Relaxed structures: P42/mnm TiO2(100) on Ia-3 Gd2O3(110)

6 cells of TiO2(100) on 1 of Gd2O3(110), with [001] along [1-1-1]; the film is strained by +4.6% and −4.6% in the plane and +0.5% along its normal. The learned potential PET-MAD placed the film on the substrate, for up to three pairs of terminations. DFT then relaxed up to 6 Å on each side of the interface, with the rest of the substrate held and the rest of the film rigid, and the same atoms of each slab alone.

The strained slab of P42/mnm TiO2(100) alone (96 O and 48 Ti atoms), relaxed in r2SCAN+rVV10:
144
Lattice="9.281 0 0 -3.0936 8.7502 0 0 0 32" pbc="T T F"
O 1.747 0.585 7.038
O 4.841 0.584 7.039
O 7.935 0.584 7.038
O -1.347 4.96 7.038
O 1.747 4.959 7.039
O 4.841 4.959 7.038
Ti 0.2 0.062 7.938
Ti 3.293 0.062 7.938
Ti 6.387 0.062 7.938
Ti 0.2 4.437 7.938
Ti 3.294 4.437 7.938
Ti 6.388 4.437 7.938
O 1.749 3.256 8.741
O 4.843 3.256 8.742
O 7.936 3.255 8.742
O -1.343 7.631 8.741
O 1.75 7.631 8.742
O 4.844 7.631 8.741
O 0.199 1.156 9.369
O 3.293 1.156 9.369
O 6.387 1.156 9.369
O 0.2 5.531 9.369
O 3.293 5.531 9.37
O 6.387 5.531 9.369
Ti 1.736 2.186 10.224
Ti 4.83 2.186 10.224
Ti 7.924 2.185 10.224
Ti -1.356 6.561 10.224
Ti 1.738 6.561 10.223
Ti 4.831 6.561 10.224
O 0.198 2.974 11.09
O 3.291 2.974 11.09
O 6.385 2.974 11.09
O 0.198 7.349 11.09
O 3.292 7.349 11.09
O 6.385 7.349 11.09
O 1.741 0.781 11.654
O 4.834 0.781 11.654
O 7.928 0.781 11.654
O -1.353 5.155 11.654
O 1.741 5.156 11.654
O 4.834 5.156 11.654
Ti 0.06 4.32 12.539
Ti 3.154 4.32 12.539
Ti 6.248 4.32 12.539
Ti -3.033 8.695 12.539
Ti 0.06 8.695 12.539
Ti 3.154 8.695 12.539
O 1.749 3.438 13.438
O 4.843 3.438 13.438
O 7.937 3.438 13.438
O -1.344 7.813 13.438
O 1.749 7.813 13.438
O 4.843 7.813 13.438
O 0.204 1.252 13.952
O 3.298 1.252 13.952
O 6.391 1.252 13.952
O 0.204 5.627 13.952
O 3.298 5.627 13.952
O 6.391 5.627 13.952
Ti 1.607 2.133 14.846
Ti 4.7 2.133 14.846
Ti 7.794 2.133 14.846
Ti -1.487 6.508 14.846
Ti 1.607 6.508 14.846
Ti 4.7 6.508 14.846
O 0.19 2.991 15.742
O 3.284 2.991 15.742
O 6.378 2.991 15.742
O 0.19 7.366 15.742
O 3.284 7.366 15.742
O 6.378 7.366 15.742
O 1.736 0.801 16.261
O 4.83 0.801 16.261
O 7.923 0.801 16.261
O -1.358 5.176 16.261
O 1.736 5.176 16.261
O 4.83 5.176 16.261
Ti 0.06 4.32 17.151
Ti 3.154 4.32 17.151
Ti 6.248 4.32 17.151
Ti -3.033 8.695 17.151
Ti 0.06 8.695 17.151
Ti 3.154 8.695 17.151
O 1.749 3.438 18.049
O 4.843 3.438 18.049
O 7.937 3.438 18.049
O -1.344 7.813 18.049
O 1.749 7.813 18.049
O 4.843 7.813 18.049
O 0.204 1.252 18.563
O 3.298 1.252 18.563
O 6.391 1.252 18.563
O 0.204 5.627 18.563
O 3.298 5.627 18.563
O 6.391 5.627 18.563
Ti 1.607 2.133 19.458
Ti 4.7 2.133 19.458
Ti 7.794 2.133 19.458
Ti -1.487 6.508 19.458
Ti 1.607 6.508 19.458
Ti 4.7 6.508 19.458
O 0.204 2.958 20.351
O 3.297 2.958 20.351
O 6.391 2.958 20.351
O 0.204 7.334 20.351
O 3.297 7.334 20.351
O 6.391 7.334 20.351
O 1.748 0.781 20.912
O 4.842 0.781 20.912
O 7.935 0.781 20.912
O -1.346 5.156 20.912
O 1.748 5.156 20.912
O 4.842 5.156 20.912
Ti 0.175 0.004 21.773
Ti 3.269 0.004 21.773
Ti 6.363 0.004 21.773
Ti 0.175 4.379 21.773
Ti 3.269 4.379 21.773
Ti 6.363 4.379 21.773
O 1.754 3.345 22.639
O 4.848 3.345 22.639
O 7.942 3.345 22.639
O -1.339 7.72 22.639
O 1.754 7.72 22.639
O 4.848 7.72 22.639
O 0.207 1.059 23.266
O 3.301 1.059 23.266
O 6.394 1.059 23.266
O 0.207 5.434 23.266
O 3.301 5.434 23.266
O 6.394 5.434 23.266
Ti 1.759 2.249 24.062
Ti 4.853 2.249 24.062
Ti 7.947 2.249 24.062
Ti -1.334 6.624 24.062
Ti 1.759 6.624 24.062
Ti 4.853 6.624 24.062
O 0.212 2.771 24.965
O 3.305 2.771 24.965
O 6.399 2.771 24.965
O 0.212 7.146 24.965
O 3.305 7.146 24.965
O 6.399 7.146 24.965

The interface (40 Gd, 156 O and 48 Ti atoms), relaxed in r2SCAN+rVV10:
244
Lattice="9.281 0 0 -3.0936 8.7502 0 0 0 50.4" pbc="T T F"
O 3.855 2.333 6.731
O 0.876 4.303 6.665
Gd 4.344 0.209 6.865
O 6.716 5.975 6.896
O 2.48 7.079 6.945
Gd 1.564 2.264 7.039
Gd 4.66 6.597 7.054
O -0.645 2.017 7.237
Gd -1.237 4.229 7.201
O 2.286 0.023 7.266
Gd 1.751 5.41 8.359
O 5.322 0.85 8.647
O 4.087 5.288 8.636
Gd -1.749 7.345 8.649
O 5.312 7.934 8.572
Gd 4.469 3.035 8.74
O 2.132 3.162 8.94
O 6.683 3.417 8.871
O -0.466 5.474 8.884
Gd 7.563 1.28 8.971
O -0.739 8.64 10.284
O 2.097 6.539 10.363
Gd 4.433 6.73 10.409
O -0.471 2.337 10.541
Gd 4.632 0 10.634
Gd -1.538 4.38 10.623
O 6.663 6.421 10.683
Gd 1.75 2.035 10.848
O 6.93 0.077 10.94
O 4.095 2.215 10.857
Gd -1.353 7.519 12.223
O 6.676 3.268 12.294
O 4.104 5.64 12.307
O -0.489 5.319 12.388
Gd 7.928 1.368 12.46
O 2.084 3.5 12.532
Gd 1.741 5.743 12.46
O 0.856 0.821 12.626
O 0.856 7.937 12.613
Gd 4.447 3.418 12.698
O 3.95 8.743 14.035
Gd 7.54 4.512 14.117
O -2.355 6.801 14.13
O 3.833 1.873 14.26
Gd 1.547 2.188 14.354
O -0.739 2.502 14.449
Gd 4.641 6.563 14.354
O 2.355 6.324 14.579
Gd 1.741 8.613 14.592
O 5.331 4.383 14.674
Gd 7.928 0.957 16.011
O 2.238 3.554 16.083
O -0.856 5.189 16.096
O 1.01 0.875 16.177
Gd 4.447 3.007 16.249
Gd -1.741 7.382 16.249
O 0.489 7.807 16.321
O 5.699 1.107 16.415
O 5.177 7.485 16.402
Gd 1.353 5.606 16.487
O 5.448 4.3 17.824
O 8.271 2.14 17.919
Gd 1.353 2.325 17.906
O 2.605 6.7 18.049
Gd 4.641 0 18.143
Gd -1.547 4.375 18.143
O 3.582 2.05 18.238
Gd 4.835 6.426 18.381
O -2.083 6.61 18.368
O 0.739 4.45 18.463
Gd 4.851 3.16 19.813
O 5.698 0.954 19.946
O 1.038 1.281 19.901
O 0.455 7.63 19.851
Gd 7.904 1.38 20.022
Gd 1.751 5.739 20.036
O 3.932 5.187 20.128
O 5.193 7.885 20.082
O 7.075 3.595 20.233
Gd -1.77 7.771 20.265
Gd 4.422 0.13 21.665
O 3.795 2.4 21.701
O 0.983 4.354 21.741
Gd 1.556 2.18 21.829
O 6.945 6.251 21.851
Gd 4.626 6.48 21.949
O 2.378 6.917 21.952
O -0.677 1.97 22.106
O 2.197 0.059 22.333
Gd -1.284 4.275 22.314
O 3.953 4.917 23.33
O 5.447 0.821 23.452
Gd 1.795 5.494 23.578
O 5.316 7.868 23.557
Gd -1.802 7.385 23.736
Gd 7.527 1.092 23.795
Gd 4.628 2.911 23.788
O -0.375 5.783 23.824
O 6.739 3.28 23.853
O 1.604 3.385 24.809
O 8.572 1.182 25.864
O 3.801 2.553 25.936
O 2.456 5.652 25.862
O 1.429 8.414 25.939
O -2.475 7.065 25.986
O -1.344 4.209 26.138
Ti 2.261 3.742 26.358
Ti 3.619 0.971 26.916
Ti 7.696 2.563 26.901
Ti 6.753 5.39 26.89
Ti 1.484 6.82 26.919
Ti 5.594 8.271 26.926
O 1.956 2.021 27.524
O 6.109 3.527 27.556
O 0.915 4.959 27.618
O 5.062 6.492 27.58
O 7.144 0.572 27.673
O -0.116 7.899 27.693
O 4.653 1.356 28.315
O -0.514 2.799 28.318
O 3.612 4.277 28.256
O 2.567 7.181 28.299
O -2.609 8.667 28.284
O -1.581 5.759 28.355
Ti 4.946 3.22 29.048
Ti 3.972 5.957 29.03
Ti 0.978 1.71 29.108
Ti -0.034 4.617 29.133
Ti 6.203 0.275 29.233
Ti -1.092 7.532 29.188
O 5.342 4.896 29.948
O 2.239 0.542 29.975
O 6.384 1.992 29.994
O 1.241 3.426 29.96
O 0.195 6.346 29.987
O 4.318 7.8 30.008
O -0.316 1.25 30.552
O 3.793 2.697 30.558
O -1.354 4.165 30.571
O 2.753 5.61 30.558
O -2.383 7.075 30.585
O 1.711 8.524 30.565
Ti 3.545 0.832 31.437
Ti 7.67 2.291 31.437
Ti 2.514 3.749 31.437
Ti 6.638 5.207 31.437
Ti 1.482 6.666 31.437
Ti 5.607 8.124 31.437
O 7.307 0.672 32.335
O 2.151 2.131 32.335
O 6.275 3.589 32.335
O 1.119 5.047 32.335
O 5.244 6.506 32.335
O 0.088 7.964 32.335
O 4.729 1.403 32.849
O -0.427 2.861 32.849
O 3.698 4.32 32.849
O -1.458 5.778 32.849
O 2.667 7.237 32.849
O -2.49 8.695 32.849
Ti 6.124 0.103 33.743
Ti 0.968 1.561 33.743
Ti 5.093 3.019 33.743
Ti -0.064 4.478 33.743
Ti 4.061 5.936 33.743
Ti -1.095 7.395 33.743
O 2.248 0.511 34.639
O 6.373 1.97 34.639
O 1.217 3.428 34.639
O 5.342 4.887 34.639
O 0.186 6.345 34.639
O 4.311 7.803 34.639
O -0.332 1.239 35.159
O 3.793 2.697 35.159
O -1.363 4.155 35.159
O 2.762 5.614 35.159
O -2.394 7.072 35.159
O 1.731 8.53 35.159
Ti 3.545 0.832 36.048
Ti 7.67 2.291 36.048
Ti 2.514 3.749 36.048
Ti 6.638 5.207 36.048
Ti 1.482 6.666 36.048
Ti 5.607 8.124 36.048
O 7.307 0.672 36.947
O 2.151 2.131 36.947
O 6.275 3.589 36.947
O 1.119 5.047 36.947
O 5.244 6.506 36.947
O 0.088 7.964 36.947
O 4.729 1.403 37.461
O -0.427 2.861 37.461
O 3.698 4.32 37.461
O -1.458 5.778 37.461
O 2.667 7.237 37.461
O -2.49 8.695 37.461
Ti 6.124 0.103 38.355
Ti 0.968 1.561 38.355
Ti 5.093 3.019 38.355
Ti -0.064 4.478 38.355
Ti 4.061 5.936 38.355
Ti -1.095 7.395 38.355
O 2.213 0.513 39.249
O 6.338 1.972 39.249
O 1.182 3.43 39.249
O 5.307 4.889 39.249
O 0.151 6.347 39.249
O 4.276 7.805 39.249
O -0.355 1.243 39.809
O 3.77 2.702 39.809
O -1.386 4.16 39.809
O 2.739 5.618 39.809
O -2.417 7.077 39.809
O 1.708 8.535 39.809
Ti 3.562 0.96 40.67
Ti 7.687 2.418 40.67
Ti 2.531 3.877 40.67
Ti 6.656 5.335 40.67
Ti 1.5 6.794 40.67
Ti 5.625 8.252 40.67
O 7.217 0.646 41.536
O 2.061 2.104 41.536
O 6.186 3.563 41.536
O 1.03 5.021 41.536
O 5.154 6.479 41.536
O -0.002 7.938 41.536
O 4.546 1.342 42.164
O -0.61 2.8 42.164
O 3.515 4.258 42.164
O -1.641 5.717 42.164
O 2.484 7.175 42.164
O -2.672 8.634 42.164
Ti 6.182 0.285 42.96
Ti 1.026 1.743 42.96
Ti 5.151 3.202 42.96
Ti -0.006 4.66 42.96
Ti 4.119 6.119 42.96
Ti -1.037 7.577 42.96
O 2.033 0.458 43.863
O 6.158 1.917 43.863
O 1.002 3.375 43.863
O 5.127 4.833 43.863
O -0.029 6.292 43.863
O 4.096 7.75 43.863
